Relaxed structures from a DFT study of the reaction In* + AlCl3(g) → [1 Al in In's place]* + InCl3(g) at a top In atom (originally bonded to 5 O) on bare bixbyite In2O3(111)

They can include metastable forms and reference structures, such as a clean host or a free molecule. Learned potentials proposed many of the starting structures, and made any amorphous part.

A slab (48 In and 72 O atoms), relaxed in r2SCAN+rVV10 with the first 40 atoms held:
120
Lattice="14.3236 0 0 -7.1618 12.4046 0 0 0 27.5" pbc="T T F"
O -0.072 6.263 6
O 1.769 9.211 6
O -1.705 9.331 6
O 3.417 6.011 6.369
O -3.668 6.436 6.37
O 0.243 12.359 6.369
O 10.505 0.03 6.508
O 8.788 2.981 6.468
O 1.933 3.287 6.508
O 5.347 3.3 6.468
O 7.343 6.12 6.468
O 9.039 9.083 6.508
In -0.003 8.268 6.784
In 6.966 1.944 6.857
In 9.152 5.06 6.857
In 5.36 5.396 6.857
In -1.804 5.543 6.966
In 3.259 8.071 6.965
In -1.463 11.191 6.966
In 10.611 2.016 7.104
In 3.6 2.203 7.105
In 1.517 5.307 7.093
In 7.267 8.181 7.105
In -3.327 8.433 7.094
In 1.802 11.065 7.093
In 0.326 2.225 7.333
In -5.4 11.005 7.333
In 5.066 11.575 7.333
O 1.904 0.682 7.372
O 12.775 1.308 7.37
O 6.798 10.41 7.373
O 5.116 0.781 7.595
O 11.085 4.04 7.595
O 5.277 7.579 7.595
O -0.346 4.232 7.854
O 3.665 9.989 7.854
O -3.326 10.585 7.854
O 1.596 7.308 8.069
O -1.633 7.364 8.07
O 0.03 10.133 8.069
O 7.218 2.198 8.959
O 5.453 5.051 8.959
O 8.807 5.152 8.959
O 10.517 1.814 9.234
O 3.471 2.385 9.234
O 7.489 8.201 9.234
O 1.93 4.866 9.37
O -3.915 8.296 9.37
O 1.977 11.643 9.37
O 0.309 1.988 9.467
O -5.598 11.138 9.468
O 5.28 11.679 9.467
In 2.046 0.824 9.829
In 5.348 1.29 9.755
In 12.582 1.36 9.83
In 10.528 3.987 9.755
In 5.602 7.124 9.755
In 6.85 10.217 9.829
In -0.002 4.133 9.974
In 7.159 4.133 9.974
In -3.583 10.336 9.974
In 3.578 10.336 9.974
In 1.737 6.907 10.118
In -2.051 7.443 10.118
In 0.306 10.455 10.118
In 8.717 1.143 10.193
In 3.791 4.28 10.193
In 8.97 6.977 10.193
O -0.314 6.28 10.481
O 1.876 8.992 10.481
O -1.569 9.532 10.481
O -1.935 3.401 10.577
O 5.179 9.029 10.578
O -3.251 12.376 10.577
O 6.829 0.065 10.713
O 10.848 5.882 10.713
O 3.801 6.453 10.714
O 5.512 3.115 10.988
O 8.865 3.216 10.988
O 7.1 6.069 10.989
O 1.628 0.902 11.878
O 12.723 0.96 11.879
O 7.126 10.539 11.878
O 0.341 4.035 12.095
O -3.84 10.087 12.095
O 3.491 10.683 12.095
O 9.041 0.688 12.353
O 3.235 4.225 12.352
O 9.202 7.487 12.352
In -0.331 6.041 12.616
O 1.544 6.958 12.579
O -1.91 7.584 12.579
In 2.09 9.097 12.616
In -1.766 9.666 12.616
O 0.359 10.261 12.578
In 7.051 0.086 12.843
In 10.719 6.065 12.843
In 3.706 6.251 12.843
In -1.523 2.96 12.855
In 5.354 9.606 12.854
In -3.84 12.239 12.855
In 11.059 0.196 12.982
In 1.799 2.724 12.982
In 8.619 9.48 12.982
In 8.959 2.871 13.09
In 5.166 3.207 13.09
In 7.353 6.323 13.09
In 7.159 12.403 13.163
O -1.939 4.979 13.44
O 3.814 8.236 13.44
O -1.883 11.59 13.44
O 6.975 2.147 13.479
O 8.972 4.968 13.48
O 5.53 5.286 13.479
O 3.662 1.831 13.579
O 10.901 2.256 13.579
O 6.914 8.313 13.578
O 0.067 2.003 13.948
O -5.463 11.34 13.947
O 5.388 11.46 13.947

A slab (1 Al, 47 In and 72 O atoms), relaxed in r2SCAN+rVV10 with the first 40 atoms held:
120
Lattice="14.3236 0 0 -7.1618 12.4046 0 0 0 27.5" pbc="T T F"
O -0.072 6.263 6
O 1.769 9.211 6
O -1.705 9.331 6
O 3.417 6.011 6.369
O -3.668 6.436 6.37
O 0.243 12.359 6.369
O 10.505 0.03 6.508
O 8.788 2.981 6.468
O 1.933 3.287 6.508
O 5.347 3.3 6.468
O 7.343 6.12 6.468
O 9.039 9.083 6.508
In -0.003 8.268 6.784
In 6.966 1.944 6.857
In 9.152 5.06 6.857
In 5.36 5.396 6.857
In -1.804 5.543 6.966
In 3.259 8.071 6.965
In -1.463 11.191 6.966
In 10.611 2.016 7.104
In 3.6 2.203 7.105
In 1.517 5.307 7.093
In 7.267 8.181 7.105
In -3.327 8.433 7.094
In 1.802 11.065 7.093
In 0.326 2.225 7.333
In -5.4 11.005 7.333
In 5.066 11.575 7.333
O 1.904 0.682 7.372
O 12.775 1.308 7.37
O 6.798 10.41 7.373
O 5.116 0.781 7.595
O 11.085 4.04 7.595
O 5.277 7.579 7.595
O -0.346 4.232 7.854
O 3.665 9.989 7.854
O -3.326 10.585 7.854
O 1.596 7.308 8.069
O -1.633 7.364 8.07
O 0.03 10.133 8.069
O 7.198 2.209 8.966
O 5.458 5.045 8.955
O 8.806 5.151 8.959
O 10.511 1.808 9.238
O 3.476 2.386 9.231
O 7.491 8.204 9.234
O 1.926 4.868 9.353
O -3.915 8.288 9.364
O 1.976 11.647 9.388
O 0.313 1.981 9.468
O -5.597 11.136 9.468
O 5.282 11.681 9.47
In 5.604 7.132 9.748
In 2.051 0.818 9.818
In 5.34 1.303 9.756
In 12.582 1.359 9.834
In 10.529 3.984 9.754
In 6.855 10.219 9.833
In -0.002 4.132 9.971
In 7.151 4.138 9.98
In -3.579 10.324 9.971
In 3.579 10.339 9.978
In 1.737 6.908 10.116
In -2.049 7.436 10.118
In 0.309 10.451 10.132
In 8.705 1.147 10.201
In 3.786 4.29 10.165
In 8.974 6.976 10.195
O -0.313 6.276 10.476
O 1.892 8.989 10.473
O -1.568 9.524 10.471
O -1.931 3.394 10.574
O 5.183 9.038 10.581
O -3.245 12.365 10.558
O 6.817 0.074 10.703
O 10.852 5.874 10.712
O 3.807 6.461 10.691
O 5.485 3.138 11.031
O 8.86 3.216 10.976
O 7.102 6.074 10.975
O 1.662 0.902 11.876
O 12.737 0.955 11.888
O 7.144 10.524 11.888
O 0.362 4.029 12.081
O -3.819 10.084 12.09
O 3.484 10.686 12.11
O 3.284 4.21 12.304
O 8.975 0.714 12.414
O 9.209 7.472 12.351
O 0.359 10.249 12.54
In -0.321 6.032 12.611
O 1.558 6.94 12.564
O -1.903 7.573 12.578
In 2.094 9.075 12.609
In -1.746 9.657 12.61
In 6.959 0.184 12.829
Al 5.189 3.202 12.841
In 10.728 6.056 12.843
In 3.747 6.199 12.816
In -3.792 12.268 12.817
In 1.878 2.736 12.933
In -1.495 2.952 12.855
In 5.364 9.597 12.85
In 11.052 0.202 12.988
In 8.641 9.462 12.979
In 8.899 2.88 13.076
In 7.322 6.251 13.077
In -7.138 12.403 13.16
O 3.914 1.942 13.302
O 6.791 2.3 13.292
O 5.546 5.018 13.313
O -1.926 4.967 13.436
O 3.84 8.19 13.408
O 10.885 2.267 13.534
O 8.974 4.959 13.483
O -1.88 11.576 13.465
O 6.909 8.256 13.552
O 0.143 2.012 13.926
O -5.42 11.35 13.923
O 5.402 11.46 13.937
